Relaxed structures: amorphous Ta54Ti36Si10 oxide

A learned potential made each cell by melting and quenching, and DFT then relaxed it at 0 K.

A cell of the glass, with its volume free (O68Si3Ta16Ti11), relaxed in r2SCAN+rVV10:
98
Lattice="10.7876 0 0 0 10.7876 0 0 0 10.7876" pbc="T T T"
O 9.365 2.513 0.151
O 8.079 10.127 0.195
Ti 4.555 8.738 0.327
Ta 1.818 7.426 0.566
O 1.871 0.897 0.652
Ta 8.434 4.513 0.931
O 6.483 4.865 1.027
Ta 8.087 8.18 0.994
Ta 8.333 1.056 1.075
O 6.266 8.203 1.085
O 5.111 2.197 1.204
O 4.636 10.558 1.206
Si 0.762 4.47 1.401
O 8.473 6.398 1.43
O 0.229 8.382 1.369
O 3.467 7.781 1.466
O 9.992 0.434 1.643
O 1.298 5.954 1.703
O 7.69 2.868 1.854
O 1.651 3.298 2.01
O 10.036 4.364 1.955
Ta 5.738 3.648 2.254
O 7.163 0.383 2.534
Ta 1.806 1.455 2.5
O 4.043 4.335 2.688
O 8.581 8.952 2.708
Ti 5.141 0.723 2.793
Ta 10.606 9.555 2.819
O 1.465 10.37 2.936
O 3.482 1.434 3.217
O 5.07 6.554 3.667
O 5.931 2.341 3.786
O 6.81 4.6 3.912
O 9.54 0.092 4.021
O 0.695 1.883 4.045
Ti 3.785 5.385 4.16
Ti 7.511 10.115 4.166
O 5.325 10.404 4.166
O 0.151 8.478 4.339
O 8.972 2.65 4.421
O 2.536 6.6 4.51
O 8.647 6.66 4.468
Ta 6.73 6.605 4.58
Si 10.086 1.486 4.697
O 6.5 8.512 4.772
Ta 7.29 3.115 5.11
O 2.863 9.209 5.264
O 7.458 0.721 5.379
O 4.049 4.31 5.635
Ta 9.863 7.474 5.647
Ti 4.604 9.249 5.619
O 0.482 6.302 5.689
O 8.69 9.231 5.671
Ta 2.05 7.585 6.065
O 6.255 6.232 6.241
O 10.068 1.165 6.304
O 8.171 4.412 6.282
O 4.201 7.664 6.638
O 6.178 2.826 6.72
Ti 8.74 10.754 6.684
O 3.394 1.796 6.845
O 0.44 8.416 7.047
O 4.637 10.355 7.038
Ta 4.217 3.468 7.351
O 9.222 6.892 7.46
O 2.246 6.476 7.592
Si 3.417 0.426 7.677
O 7.26 0.426 7.92
Ti 8.58 5.173 7.932
O 6.675 8.43 7.92
O 2.022 10.427 7.862
Ta 5.478 6.839 8.075
O 10.682 4.584 8.164
O 4.644 5.151 8.162
O 9.109 9.763 8.186
O 8.593 2.915 8.333
O 2.547 3.785 8.323
Ti 6.929 2.114 8.448
O 7.053 5.8 8.594
Ti 10.22 8.229 8.742
O 5.17 2.507 8.946
Ta 1.636 5.321 8.919
O 0.506 1.552 9.135
Ti 7.396 9.55 9.075
O 3.549 0.725 9.333
Ta 10.27 3.055 9.36
O 0.519 7.031 9.685
O 4.803 7.609 9.663
O 0.139 9.614 9.78
O 5.696 10.123 9.84
Ta 1.602 10.733 9.779
O 8.553 8.01 9.886
O 8.92 4.798 9.951
O 6.994 1.565 10.304
O 2.687 6.026 10.315
Ti 5.107 0.981 10.45
O 2.613 9.107 10.402
O 0.736 4.181 10.533

A cell of the glass, with its volume free (O68Si3Ta16Ti11), relaxed in r2SCAN+rVV10:
98
Lattice="10.6893 0 0 0 10.6893 0 0 0 10.6893" pbc="T T T"
O 4.501 8.861 0.014
O 9.347 0.226 0.242
Ti 5.822 5.959 0.179
Ta 2.862 10.365 0.572
Ta 9.181 4.871 0.695
O 10.409 6.402 0.727
O 0.475 3.891 0.939
Ta 5.607 1.304 0.987
O 0.025 8.751 0.985
O 1.238 0.479 1.068
O 6.429 10.284 1.148
O 6.464 7.419 1.155
O 8.66 3.218 1.381
Ta 2.41 3.955 1.529
O 4.363 2.981 1.583
O 5.85 5.139 1.836
O 2.019 5.913 1.803
O 2.4 8.804 1.762
Ti 10.236 10.66 1.827
O 8.306 5.867 2.199
Ta 0.929 7.416 2.168
O 4.098 10.567 2.252
O 6.497 2.289 2.449
O 8.334 0.642 2.58
O 2.011 2.607 2.747
O 4.527 7.645 2.838
Ta 6.777 6.671 2.956
O 10.368 1.598 3.084
Ta 8.416 2.594 3.177
Ta 5.268 3.687 3.25
O 3.534 4.653 3.178
O 9.85 9.519 3.265
O 10.511 6.777 3.521
O 7.201 8.5 3.458
Ta 3.426 9.26 3.539
O 9.808 4 3.636
O 1.75 10.558 3.749
O 2.122 7.73 3.821
Ti 3.573 6.423 3.917
O 7.12 3.93 4.037
Ta 8.117 10.032 3.998
Ta 1.209 1.57 4.17
O 5.514 5.696 4.246
O 6.434 0.238 4.41
O 4.737 2.318 4.445
Ti 9.688 5.495 4.562
O 7.953 6.413 4.641
O 8.436 1.904 4.976
O 4.158 8.074 5.1
O 3.735 10.502 5.064
O 1.954 3.058 5.341
Ta 5.132 0.846 5.644
O 2.898 5.795 5.551
O 0.153 1.301 5.839
Ta 6.89 5.255 5.883
O 8.6 10.2 5.879
O 8.722 4.488 5.952
O 0.196 5.42 6.117
O 5.563 3.972 6.277
Ti 9.186 1.326 6.467
Ta 1.928 4.501 6.455
Si 4.904 8.05 6.52
O 5.943 6.817 6.563
O 5.652 9.515 6.652
O 6.738 1.144 7.068
O 4.224 1.835 7.061
Si 4.669 3.328 7.494
O 7.991 8.209 7.473
Ti 7.351 9.86 7.511
O 8.729 2.831 7.739
O 3.364 4.239 7.729
Ti 9.596 4.718 7.676
O 3.83 7.838 7.734
O 7.623 5.33 7.765
O 0.747 4.002 8.028
O 8.8 0.446 8.318
Ti 7.206 2.126 8.591
O 9.764 6.466 8.579
O 5.778 3.275 8.677
Ti 7.731 6.927 8.739
O 10.593 9.488 9.055
O 6.632 9.982 9.152
O 0.322 1.518 9.326
Si 9.992 0.258 9.448
O 6.038 7.274 9.373
Ta 3.378 7.733 9.543
O 9.681 4.146 9.641
O 1.564 7.164 9.622
O 2.454 9.507 9.665
Ti 0.746 3.237 9.792
Ta 10.387 7.805 9.914
O 8.442 8.069 10.146
O 6.861 1.815 10.402
O 2.491 3.412 10.374
O 7.593 5.415 10.364
O 4.026 6.115 10.429
O 4.088 0.99 10.572
Ti 6.397 8.949 10.636

A cell of the glass, with its volume free (O68Si3Ta16Ti11), relaxed in r2SCAN+rVV10:
98
Lattice="10.8528 0 0 0 10.8528 0 0 0 10.8528" pbc="T T T"
O 7.545 7.264 0.138
O 1.932 9.251 0.263
O 2.14 6.552 0.365
O 4.833 4.873 0.539
O 7.401 4.258 0.662
Ti 6 8.979 0.739
O 4.632 10.192 0.725
O 0.124 4.809 0.822
O 10.311 7.492 0.809
Ti 4.047 6.385 0.92
O 9.829 9.944 0.94
Ta 9.917 0.959 1.009
O 0.649 2.006 1.177
O 8.21 1.626 1.41
Ti 7.131 5.915 1.448
O 5.546 7.198 1.618
Ta 1.086 8.099 1.566
O 5.67 2.635 1.683
O 7.029 9.267 2.209
O 2.936 2.864 2.41
Ti 10.273 5.255 2.436
O 8.614 6.264 2.396
Ti 4.392 3.833 2.495
O 3.465 5.537 2.492
Ta 7.459 2.968 2.603
O 2.845 8.143 2.65
O 9.06 3.81 2.749
O 0.93 6.533 2.824
O 0.664 9.299 2.948
O 10.408 0.851 3.029
Ta 1.276 2.109 3.039
O 6.406 4.817 2.963
O 2.268 0.496 3.259
O 0.552 3.93 3.278
Si 7.316 8.866 3.733
O 8.955 8.719 3.946
O 4.388 9.843 3.852
Ta 2.483 9.657 4.012
Ta 2.565 6.501 4.093
O 7.34 2.13 4.246
O 6.881 7.363 4.181
Ti 10.129 10.238 4.207
O 4.694 3.838 4.334
O 10.066 5.576 4.465
O 4.383 6.71 4.578
Ti 5.785 5.605 4.696
O 6.758 10.014 4.689
Ti 8.671 6.727 4.84
O 1.137 2.368 5.005
O 1.991 5.102 5.13
O 9.015 0.305 5.231
O 2.111 8.018 5.184
Ta 0.235 4.058 5.313
O 0.695 10.069 5.315
O 4.756 1.446 5.45
Ta 5.099 10.439 5.513
O 7.488 5.478 5.608
O 9.436 3.12 5.708
O 3.047 10.289 5.897
Ta 8.138 1.787 6.082
Ti 4.854 3.128 6.15
O 9.234 7.402 6.332
O 5.176 4.994 6.375
O 5.008 8.794 6.508
O 6.688 3.059 6.704
O 6.712 0.464 6.94
O 0.087 5.039 6.949
Ta 1.602 9.344 7.006
O 0.737 7.784 7.356
O 3.543 2.942 7.495
Ti 6.849 5.037 7.534
O 9.191 1.334 7.667
Ta 10.141 6.511 7.876
O 0.5 10.55 7.963
O 8.491 5.555 8.14
O 5.913 6.569 8.086
O 0.863 2.255 8.338
Ta 5.358 8.29 8.272
O 7.051 9.008 8.265
Si 10.595 1.082 8.439
O 2.995 9.035 8.381
Ti 6.777 0.008 8.729
O 5.053 10.421 8.92
O 6.234 4.172 9.022
Ta 2.639 2.615 9.077
O 9.543 8.172 9.06
O 0.28 6.031 9.416
O 2.604 0.74 9.68
O 6.867 1.59 9.767
O 2.107 4.214 9.948
O 10.077 0.979 9.974
Ta 3.381 9.956 10.12
O 4.25 2.588 10.152
O 4.652 8.093 10.202
Ta 6.024 3.083 10.498
Si 1.154 5.371 10.569
O 7.37 9.829 10.56
Ta 8.924 8.524 10.709

A cell of the glass, with its volume free (O68Si3Ta16Ti11), relaxed in r2SCAN+rVV10:
98
Lattice="10.7771 0 0 0 10.7771 0 0 0 10.7771" pbc="T T T"
O 6.569 8.056 0.097
O 3.171 1.307 0.182
O 7.726 2.244 0.163
O 9.662 8.686 0.304
O 3.93 6.803 0.371
Ta 2.128 2.783 0.634
O 0.292 2.364 0.742
Ta 8.22 7.215 0.68
O 9.791 5.954 0.817
O 4.287 9.507 0.796
Ti 10.128 4.001 1.103
Ti 2.396 6.028 1.064
Ti 0.535 9.058 1.299
O 7.232 5.677 1.375
O 1.348 7.452 1.516
O 7.995 10.657 1.56
O 2.158 10.143 1.678
O 1.154 4.42 1.788
Ta 7.881 1.706 1.952
O 8.928 3.423 2.234
Si 3.596 9.655 2.282
O 2.97 2.689 2.426
O 8.167 8.054 2.44
O 6.169 1.928 2.591
O 5.236 4.249 2.591
Si 6.279 5.468 2.639
O 10.494 9.672 2.71
O 2.911 5.698 2.839
O 5.547 6.857 3.035
O 3.464 8.327 3.146
Ta 8.63 9.713 3.202
O 4.374 10.724 3.222
O 9.294 1.066 3.336
Ti 4.613 2.714 3.339
Ti 1.913 4.083 3.667
O 0.582 2.953 4.134
O 7.001 5.336 4.147
Ti 2.586 7.071 4.13
O 7.141 10.635 4.074
O 1.292 8.289 4.604
O 3.473 3.647 4.681
O 1.401 5.532 4.787
O 9.229 8.953 4.87
Ta 5.438 10.698 4.851
Ta 10.071 1.719 4.983
O 5.071 1.813 5.031
O 8.317 2.846 5.041
Ta 5.699 6.97 4.956
O 5.92 8.739 5.061
O 0.406 0.204 5.441
O 3.904 6.728 5.402
O 9.423 5.175 5.538
Ta 7.736 4.411 5.748
Ta 0.096 9.055 5.836
O 3.958 10.124 6.025
O 8.785 0.684 6.054
O 5.695 4.104 6.341
Ti 0.243 5.479 6.288
O 6.722 6.359 6.482
O 10.725 7.166 6.484
O 2.721 1.532 6.605
Ti 3.94 3.163 6.554
O 10.626 2.612 6.679
O 6.213 10.718 6.889
O 2.117 3.839 7.047
O 1.442 9.118 7.352
O 9.468 9.376 7.428
Ta 7.959 0.166 7.584
Ta 4.139 0.263 7.657
O 7.841 4.46 7.699
Ta 1.173 1.813 7.761
O 4.796 2.008 7.819
Ta 5.934 5.248 8.04
O 2.362 6.556 7.968
O 4.115 4.553 8.146
O 0.227 5.055 8.144
O 7.808 1.885 8.266
Si 1.727 7.966 8.447
O 10.644 0.619 8.507
O 2.49 0.377 8.722
O 5.317 6.951 8.692
Ta 2.253 4.789 8.798
O 0.212 7.777 9.104
O 4.729 9.884 9.113
O 1.568 2.895 9.31
Ta 10.067 9.639 9.264
Ti 7.87 3.289 9.437
O 8.308 10.265 9.424
O 6.378 4.357 9.649
Ti 10.155 5.933 9.608
O 8.553 6.793 9.55
O 2.742 8.51 9.609
O 9.476 4.073 10.03
Ta 4.853 8.121 10.13
O 1.214 5.712 10.258
Ti 2.754 10.361 10.443
O 0.844 10.113 10.463
O 3.074 4.306 10.672
